Relaxed surfaces of Cu2HgSnTe3S (Cm)

Miller indices refer to the conventional cell with roughly a = 8.7 Å, b = 8.7 Å, c = 7.4 Å, beta = 125.2°. A slab's termination, or an adsorbate's site, needn't be the most stable one. Unless it was free, the lattice is the bulk crystal's, which may come from another functional.

A (001) slab with N added as an adsorbate (4 Cu, 2 Hg, 1 N, 2 S, 2 Sn and 6 Te atoms), relaxed in RPBE with the first 11 atoms held:
17
Lattice="6.2513 0 0 -0.0053 6.2513 0 0 0 26.5517" pbc="T T F"
Te 3.113 3.052 6.925
Cu 1.452 4.858 7
S 0.018 0.187 7.27
Sn 1.511 1.514 8.759
Hg 4.684 4.69 8.75
Te 3.162 0.095 10.596
Te 0.092 3.162 10.596
Cu 4.581 1.811 12.026
Cu 1.807 4.582 12.026
Te 6.212 6.217 13.151
S 3.181 3.183 13.29
N 3.709 3.453 14.821
Hg 1.036 1.353 15.429
Sn 4.818 5.12 15.471
Cu 4.326 2.229 16.23
Te 3.078 0.293 17.206
Te 0.146 3.479 17.164

A (001) slab with N added as an adsorbate (4 Cu, 2 Hg, 1 N, 2 S, 2 Sn and 6 Te atoms), relaxed in RPBE with the first 11 atoms held:
17
Lattice="6.2513 0 0 -0.0053 6.2513 0 0 0 26.5517" pbc="T T F"
Cu 4.658 1.485 7.165
Te 0.059 3.282 7.32
Te 2.954 5.986 7.312
Hg 1.581 1.583 9.122
Sn 4.589 4.593 9.173
S 3.181 3.183 10.762
Te 6.212 6.217 10.901
Cu 4.581 1.811 12.026
Cu 1.807 4.582 12.026
Te 3.162 0.095 13.455
Te 0.092 3.162 13.455
Hg 4.763 4.773 15.252
Sn 1.477 1.518 15.365
S 0.107 0.089 16.849
Cu 1.252 4.512 16.935
N 1.928 2.756 17.005
Te 3.707 3.585 17.579

A (010) slab with HgSSnTe beyond the crystal's formula (6 Cu, 4 Hg, 4 S, 4 Sn and 10 Te atoms), relaxed in r2SCAN+rVV10:
28
Lattice="7.306 0 0 -2.3794 6.9848 0 0 0 27.1479" pbc="T T F"
Sn 3.765 0.226 6.743
Te 1.732 4.34 7.112
S 6.198 0.61 7.326
Hg -0.59 3.014 7.556
Te 2.353 0.952 9.182
Te 4.826 4.406 9.247
Cu 4.9 6.969 9.191
Cu 2.405 3.513 9.481
Hg 1.351 6.85 11.308
Sn -0.974 3.528 11.427
S 1.427 4.214 11.413
Te 6.403 0.722 11.519
Cu 2.442 3.496 13.3
Te 2.353 0.94 13.562
Te 4.816 4.432 13.586
Cu 7.284 0.003 13.848
Te 1.56 4.214 15.629
Sn 3.868 0.036 15.721
S 6.27 0.721 15.735
Hg -1.112 3.358 15.84
Cu 7.247 0.02 17.667
Te 2.363 0.913 17.901
Cu 2.436 3.476 17.956
Te 4.816 4.444 17.966
Hg 1.873 6.506 19.591
S 1.355 4.102 19.822
Te 6.575 0.848 20.036
Sn -1.077 3.718 20.404

A (010) slab with Hg2S2Sn2Te6 beyond the crystal's formula (8 Cu, 6 Hg, 6 S, 6 Sn and 18 Te atoms), relaxed in r2SCAN+rVV10:
44
Lattice="8.5474 0 0 0.1253 11.9406 0 0 0 27.1906" pbc="T T F"
Te 2.652 4.302 7.014
Te 5.092 5.254 7.675
Sn 6.802 8.973 8.74
Te 0.145 1.083 9.208
S 8.426 7.015 9.216
S 4.298 1.175 9.322
Sn 2.4 2.722 9.315
Te 4.482 7.294 9.515
Hg 6.362 2.598 9.641
Hg 1.667 8.453 9.902
Cu 0.107 6.012 11.231
Cu 4.616 11.936 11.226
Te 6.681 10.417 11.261
Te 2.249 4.551 11.404
Te 2.413 10.566 11.423
Te 6.539 4.589 11.544
Cu 0.077 0.029 11.598
Cu 4.39 5.984 11.729
Te 4.415 1.046 13.595
S 0.069 1.149 13.595
Sn 6.682 2.704 13.595
Hg 2.187 2.788 13.595
Te 0.265 7.096 13.595
S 4.438 7.24 13.595
Sn 2.495 8.773 13.595
Hg 6.58 8.916 13.595
Cu 4.39 5.984 15.462
Cu 0.077 0.029 15.592
Te 6.539 4.589 15.646
Te 2.249 4.551 15.787
Te 2.413 10.566 15.768
Te 6.681 10.417 15.93
Cu 0.107 6.012 15.96
Cu 4.616 11.936 15.965
Hg 1.667 8.453 17.288
Hg 6.362 2.598 17.55
Te 4.482 7.294 17.675
S 4.298 1.175 17.868
Sn 2.4 2.722 17.876
Te 0.145 1.083 17.983
S 8.426 7.015 17.974
Sn 6.802 8.973 18.451
Te 5.092 5.254 19.516
Te 2.652 4.302 20.176

A (010) slab with Cu2Te2 beyond the crystal's formula (8 Cu, 3 Hg, 3 S, 3 Sn and 11 Te atoms), relaxed in r2SCAN+rVV10:
28
Lattice="7.306 0 0 -2.3794 6.9848 0 0 0 27.5992" pbc="T T F"
Te 2.371 1.105 6.978
Te 4.89 4.376 7.24
Cu -1.896 6.76 7.892
Cu 2.714 3.34 8.129
Hg 1.169 6.976 9.155
Sn -1 3.515 9.437
S 1.366 4.305 9.596
Te 6.291 0.72 9.669
Cu 2.406 3.504 11.444
Te 2.353 0.935 11.636
Te 4.805 4.426 11.621
Cu 4.91 6.98 11.924
Sn 3.861 0.035 13.8
S 6.269 0.705 13.8
Hg -1.12 3.342 13.8
Te 1.57 4.215 13.8
Cu 4.91 6.98 15.676
Te 2.353 0.935 15.963
Te 4.805 4.426 15.979
Cu 2.406 3.504 16.156
Te 6.291 0.72 17.93
S 1.366 4.305 18.003
Sn -1 3.515 18.162
Hg 1.169 6.976 18.444
Cu 2.714 3.34 19.471
Cu -1.896 6.76 19.707
Te 4.89 4.376 20.359
Te 2.371 1.105 20.621

A (010) slab with Cu2HgSSnTe beyond the crystal's formula (12 Cu, 6 Hg, 6 S, 6 Sn and 16 Te atoms), relaxed in r2SCAN+rVV10:
46
Lattice="8.5474 0 0 0.1253 11.9406 0 0 0 27.5992" pbc="T T F"
Te 6.328 10.187 7.081
Cu 7.772 11.839 8.127
Cu 5.209 11.897 8.443
Sn 2.477 3.282 8.956
Te 4.44 6.951 9.441
S 8.513 7.173 9.474
Sn 6.602 8.729 9.469
Te 0.367 1.312 9.633
S 4.186 1.444 9.698
Hg 6.47 2.495 9.99
Hg 2.121 8.366 9.974
Cu 0.075 6.03 11.42
Cu 4.314 0.021 11.468
Te 2.168 4.528 11.531
Te 6.554 10.534 11.594
Te 2.285 10.573 11.636
Te 6.443 4.68 11.698
Cu 0.005 0.019 11.908
Cu 4.235 6.033 11.854
Te 4.4 1.156 13.8
S 8.554 1.243 13.8
Sn 6.641 2.842 13.8
Hg 2.139 2.891 13.8
Te 0.175 7.115 13.8
S 4.316 7.211 13.8
Sn 2.408 8.794 13.8
Hg 6.448 8.765 13.8
Cu 0.005 0.019 15.691
Cu 4.235 6.033 15.745
Te 6.443 4.68 15.901
Te 6.554 10.534 16.005
Te 2.285 10.573 15.963
Cu 4.314 0.021 16.131
Te 2.168 4.528 16.068
Cu 0.075 6.03 16.179
Hg 6.47 2.495 17.609
Hg 2.121 8.366 17.626
S 4.186 1.444 17.901
Te 0.367 1.312 17.966
S 8.513 7.173 18.125
Sn 6.602 8.729 18.13
Te 4.44 6.951 18.158
Sn 2.477 3.282 18.643
Cu 5.209 11.897 19.156
Cu 7.772 11.839 19.472
Te 6.328 10.187 20.518

A (010) slab with Hg3SSnTe7 beyond the crystal's formula (10 Cu, 8 Hg, 6 S, 6 Sn and 22 Te atoms), relaxed in r2SCAN+rVV10:
52
Lattice="8.5474 0 0 0.1253 11.9406 0 0 0 31.4372" pbc="T T F"
Te 3.748 11.374 7.21
Hg 3.18 1.95 7.978
Te 2.612 4.266 9.09
Te 1.841 10.95 9.273
Te 6.677 10.708 9.391
Cu 4.324 11.676 9.777
Hg 2.363 8.927 11.233
Te 8.535 1.121 11.349
Te 4.525 7.188 11.347
Sn 2.221 2.851 11.442
Sn 6.724 8.914 11.436
S 4.159 1.234 11.495
S 0.135 7.471 11.458
Hg 6.28 2.577 11.967
Cu 0.07 6.209 13.302
Cu 4.243 0.069 13.444
Te 2.174 4.733 13.499
Te 6.45 4.816 13.56
Te 6.515 10.628 13.626
Te 2.208 10.654 13.573
Cu 4.278 6.225 13.719
Cu 8.501 0.182 13.782
Te 4.355 1.321 15.719
S 8.532 1.382 15.719
Hg 2.08 3.003 15.719
Sn 6.616 3.005 15.719
Te 0.137 7.177 15.719
S 4.234 7.295 15.719
Hg 6.37 8.801 15.719
Sn 2.331 8.909 15.719
Cu 8.501 0.182 17.655
Cu 4.278 6.225 17.718
Te 6.515 10.628 17.811
Te 2.174 4.733 17.938
Te 6.45 4.816 17.877
Te 2.208 10.654 17.864
Cu 4.243 0.069 17.993
Cu 0.07 6.209 18.135
Hg 6.28 2.577 19.47
S 4.159 1.234 19.942
Sn 2.221 2.851 19.995
S 0.135 7.471 19.979
Sn 6.724 8.914 20.001
Te 8.535 1.121 20.088
Te 4.525 7.188 20.09
Hg 2.363 8.927 20.204
Cu 4.324 11.676 21.66
Te 6.677 10.708 22.046
Te 1.841 10.95 22.164
Te 2.612 4.266 22.347
Hg 3.18 1.95 23.459
Te 3.748 11.374 24.227

A (010) slab with Hg3SSn3Te9 beyond the crystal's formula (6 Cu, 6 Hg, 4 S, 6 Sn and 18 Te atoms), relaxed in r2SCAN+rVV10:
40
Lattice="8.5474 0 0 0.1253 11.9406 0 0 0 27.1479" pbc="T T F"
Te 3.953 0.507 6.999
Sn 6.87 0.548 7.481
Hg 3.87 2.953 8.271
Te 6.707 3.402 8.399
Te 5.748 10.44 9.156
Te 2.082 4.616 9.45
Cu 3.757 0.226 9.665
Te 1.432 11.4 9.718
Hg 6.378 3.525 11.054
Te 4.34 7.276 11.283
Sn 6.652 8.899 11.349
S 8.585 7.402 11.44
Hg 2.126 9.035 11.369
S 4.297 1.498 11.467
Te 0.121 1.184 11.578
Sn 2.324 2.962 11.604
Cu 4.393 0.119 13.235
Te 6.429 4.843 13.447
Cu 8.549 6.398 13.452
Te 6.641 10.677 13.473
Te 2.155 4.843 13.701
Cu 4.276 6.398 13.696
Te 2.368 10.677 13.675
Cu 0.119 0.119 13.913
Sn 6.598 2.962 15.544
Te 4.395 1.184 15.57
S 0.023 1.498 15.681
S 4.312 7.402 15.707
Sn 2.378 8.899 15.799
Hg 6.4 9.035 15.779
Te 8.613 7.276 15.865
Hg 2.105 3.525 16.094
Te 5.706 11.4 17.429
Cu 8.031 0.226 17.483
Te 6.356 4.616 17.698
Te 1.475 10.44 17.991
Te 2.433 3.402 18.749
Hg 8.144 2.953 18.877
Sn 2.596 0.548 19.667
Te 8.226 0.507 20.149

A (010) slab (6 Cu, 3 Hg, 3 S, 3 Sn and 9 Te atoms), relaxed in r2SCAN+rVV10:
24
Lattice="7.306 0 0 -2.3794 6.9848 0 0 0 27.1051" pbc="T T F"
Te 2.424 0.677 6.866
Cu 0.435 0.502 8.227
Te 1.775 4.122 9.101
Sn 1.318 6.896 9.112
S 6.034 0.809 9.466
Hg -0.746 3.362 9.713
Cu 7.238 0.008 11.207
Te 2.341 0.841 11.363
Te 4.712 4.443 11.428
Cu 2.316 3.433 11.546
Te 6.38 0.747 13.553
Sn -0.99 3.542 13.553
S 1.446 4.1 13.553
Hg 1.346 6.756 13.553
Cu 2.316 3.433 15.559
Te 2.341 0.841 15.742
Te 4.712 4.443 15.677
Cu 7.238 0.008 15.898
Hg -0.746 3.362 17.392
S 6.034 0.809 17.639
Te 1.775 4.122 18.004
Sn 1.318 6.896 17.993
Cu 0.435 0.502 18.878
Te 2.424 0.677 20.239

A (010) slab with Hg3SSnTe beyond the crystal's formula (4 Cu, 5 Hg, 3 S, 3 Sn and 7 Te atoms), relaxed in r2SCAN+rVV10:
22
Lattice="7.306 0 0 -2.3794 6.9848 0 0 0 31.4372" pbc="T T F"
Hg 2.191 1.539 9.89
Sn 5.878 3.834 11.039
Te 6.234 0.977 11.446
S 1.006 4.301 11.564
Hg 1.413 6.758 11.696
Cu 2.12 3.648 13.404
Te 4.498 4.592 13.487
Te 2.02 1.082 13.575
Cu 6.921 0.157 13.814
Sn 3.552 0.182 15.719
S 5.933 0.903 15.719
Hg 5.821 3.565 15.719
Te 1.209 4.362 15.719
Cu 6.921 0.157 17.623
Te 2.02 1.082 17.862
Te 4.498 4.592 17.95
Cu 2.12 3.648 18.034
Hg 1.413 6.758 19.741
S 1.006 4.301 19.873
Te 6.234 0.977 19.991
Sn 5.878 3.834 20.398
Hg 2.191 1.539 21.548
